Relaxed point defects in In2GaN3 (Cmc21)

Each is one defect in a periodic cell, named by the atoms that it adds and removes. Nearby atoms may have rearranged, and its site needn't be the most stable one. Unless it was free, the lattice is the bulk crystal's, which may come from another functional.

One N vacancy (Ga12In24N35), relaxed in r2SCAN:
71
Lattice="10.2886 0 0 20.5772 0 11.0266 -5.1443 -8.8986 -5.5133" pbc="T T T"
In 1.64 -6.948 -2.767
Ga 4.961 -6.783 -2.824
In 8.55 -7.021 -2.706
N 3.54 -7.85 -2.162
N 1.591 -4.878 -2.17
N 8.688 -4.913 -2.177
N 10.289 -8.078 -1.963
N 5.147 -5.091 -1.973
In 6.843 -7.897 -0.125
Ga 10.297 -7.96 -0.004
In 13.755 -7.889 0.014
Ga 5.151 -4.987 -0.002
In 8.618 -4.916 -0.005
In 11.964 -4.92 -0.003
In 6.816 -1.957 -0.004
Ga 10.29 -2.015 0.004
In 3.461 -1.947 0.016
N 8.691 -7.004 0.567
N 11.88 -6.994 0.589
N 3.557 -4.033 0.58
N 6.739 -4.033 0.583
N 8.694 -1.06 0.579
N 11.874 -1.043 0.633
N 15.47 -6.792 0.744
N 10.291 -3.802 0.788
N 5.145 -0.841 0.79
Ga 15.447 -6.89 2.724
In 18.899 -6.949 2.738
In 13.756 -3.988 2.748
Ga 10.302 -3.908 2.748
In 8.619 -1.03 2.742
Ga 15.443 -0.96 2.748
In 11.957 -6.948 2.758
In 17.118 -3.989 2.754
In 11.992 -0.941 2.805
N 13.848 -7.839 3.319
N 17.026 -7.838 3.341
N 11.885 -4.872 3.343
N 19 -4.873 3.348
N 13.849 -1.911 3.342
N 17.034 -1.912 3.343
N 15.436 -5.107 3.531
N 10.313 -2.108 3.539
N 20.568 -8.059 3.553
Ga 20.567 -7.956 5.516
In 17.112 -7.887 5.492
In 24.029 -7.895 5.482
Ga 15.439 -4.973 5.489
In 18.908 -4.928 5.521
In 22.253 -4.915 5.507
In 13.77 -1.956 5.509
In 17.113 -1.952 5.509
Ga 20.578 -2.019 5.502
N 18.97 -7.004 6.145
N 22.165 -6.994 6.095
N 13.846 -4.033 6.104
N 17.028 -4.032 6.092
N 18.99 -1.065 6.099
N 22.174 -1.051 6.079
N 25.715 -6.774 6.297
N 20.58 -3.801 6.303
N 15.437 -0.842 6.308
In 24.024 -3.95 8.269
In 27.409 -3.982 8.254
Ga 20.574 -3.928 8.262
In 18.903 -1.027 8.267
In 22.245 -1.009 8.25
Ga 25.72 -0.947 8.269
N 24.12 -1.891 8.871
N 27.31 -1.912 8.856
N 20.583 -2.139 9.064
